Relaxed crystal structures

CeNiC2 (Amm2), relaxed in r2SCAN:
{"group": "Amm2", "cell": {"a": 3.87, "b": 4.506, "c": 6.046}, "sites": [["Ce", "2a", 0, 0, 0], ["Ni", "2b", 0.5, 0, 0.3943], ["C", "4e", 0.5, 0.1524, 0.7036]]}

LuPtC2 (Amm2), relaxed in r2SCAN:
{"group": "Amm2", "cell": {"a": 3.529, "b": 4.61, "c": 6.511}, "sites": [["Lu", "2a", 0, 0, 0], ["Pt", "2b", 0.5, 0, 0.3893], ["C", "4e", 0.5, 0.1483, 0.6965]]}

LuNiGe2 (Cmcm), relaxed in r2SCAN:
{"group": "Cmcm", "cell": {"a": 3.96, "b": 16.79, "c": 4.07}, "sites": [["Lu", "4c", 0, 0.1072, 0.25], ["Ni", "4c", 0, 0.3247, 0.25], ["Ge", "4c", 0, 0.4593, 0.25], ["Ge", "4c", 0, 0.7482, 0.25]]}

LuNiC2 (P4/nmm), relaxed in r2SCAN:
{"group": "P4/nmm", "origin": 2, "cell": {"a": 3.439, "c": 7.347}, "sites": [["Lu", "2c", 0.25, 0.25, 0.6638], ["Ni", "2a", 0.75, 0.25, 0], ["C", "2c", 0.25, 0.25, 0.1607], ["C", "2c", 0.25, 0.25, 0.3489]]}

YbNiC2 (Amm2), relaxed in r2SCAN:
{"group": "Amm2", "cell": {"a": 3.549, "b": 4.493, "c": 5.982}, "sites": [["Yb", "2a", 0, 0, 0], ["Ni", "2b", 0.5, 0, 0.3834], ["C", "4e", 0.5, 0.1499, 0.6942]]}
